Relaxed structures from a DFT study of the aqueous oxidation of the Si-Si bond of SiH2(OH)-SiH2BH3⁻ (a cluster model of boron-doped silicon) by HO2⁻; 3 further explicit waters, multistep oxidation

They can include metastable forms and fragments. Learned potentials proposed many of the starting structures.

The reactants' complex (1 B, 15 H, 6 O and 2 Si atoms, charge -2, singlet), relaxed in B3LYP-D4 in a continuum of water:
24
pbc="F F F"
B -2.376 0.769 1.627
Si -2.681 -0.161 -0.15
Si -0.904 -0.173 -1.705
O 0.528 -0.67 -1.095
O 2.438 1.898 -1.27
O 2.719 0.525 -1.63
O 1.042 -3.261 -1.086
O 0.834 -0.372 1.497
O 2.507 1.729 1.425
H -3.459 0.924 2.205
H -1.839 1.865 1.429
H -1.652 0.068 2.348
H -3.802 0.436 -0.968
H -3.116 -1.602 -0.034
H -0.775 1.218 -2.27
H -1.272 -1.002 -2.908
H 2.516 1.883 -0.276
H 1.823 0.049 -1.45
H 0.736 -3.579 -0.224
H 0.831 -2.278 -1.083
H 0.703 -0.505 0.505
H -0.054 -0.13 1.825
H 3.362 1.421 1.762
H 1.891 0.95 1.526

The products' complex (1 B, 15 H, 6 O and 2 Si atoms, charge -2, singlet), relaxed in B3LYP-D4 in a continuum of water:
24
pbc="F F F"
B -1.298 -0.889 2.53
Si -0.653 -2.209 1.185
Si -1.026 -0.792 -1.554
O -0.974 0.801 -1.462
O 1.011 2.026 -2.635
O -0.214 -1.561 -0.323
O -0.372 1.87 0.88
O 2.493 -0.78 -0.263
O 2.204 2.011 -0.125
H -1.602 -1.508 3.558
H -2.287 -0.294 2.086
H -0.395 -0.082 2.797
H 0.577 -2.984 1.567
H -1.64 -3.299 0.853
H -0.385 -1.295 -2.807
H -2.426 -1.322 -1.512
H -0.65 1.45 0.008
H 0.211 1.559 -2.221
H 0.679 2.884 -2.936
H -0.501 1.165 1.542
H 2.439 0.201 -0.193
H 1.557 -1.07 -0.29
H 1.351 2.002 0.373
H 1.902 2.115 -1.058

An intermediate (1 B, 15 H, 6 O and 2 Si atoms, charge -2, singlet), relaxed in B3LYP-D4 in a continuum of water:
24
pbc="F F F"
B -1.449 -0.718 2.221
Si -1.431 0.619 0.692
Si 0.479 0.991 -0.669
O -0.276 2.221 -1.771
O 1.522 -0.432 0.175
O 1.764 -0.197 1.588
O -2.309 1.23 -3.22
O 4.006 -0.615 -0.833
O 0.342 -2.848 0.106
H -2.439 -0.503 2.931
H -0.439 -0.627 2.936
H -1.529 -1.871 1.777
H -2.527 0.346 -0.311
H -1.787 2.021 1.132
H 1.512 1.945 -0.151
H 0.773 0.133 -1.86
H -0.587 3.01 -1.302
H 0.826 -1.98 0.082
H -2.82 0.724 -2.571
H -1.558 1.61 -2.684
H 3.085 -0.566 -0.455
H 0.887 -0.383 1.998
H 4.356 -1.46 -0.517
H -0.4 -2.649 0.706
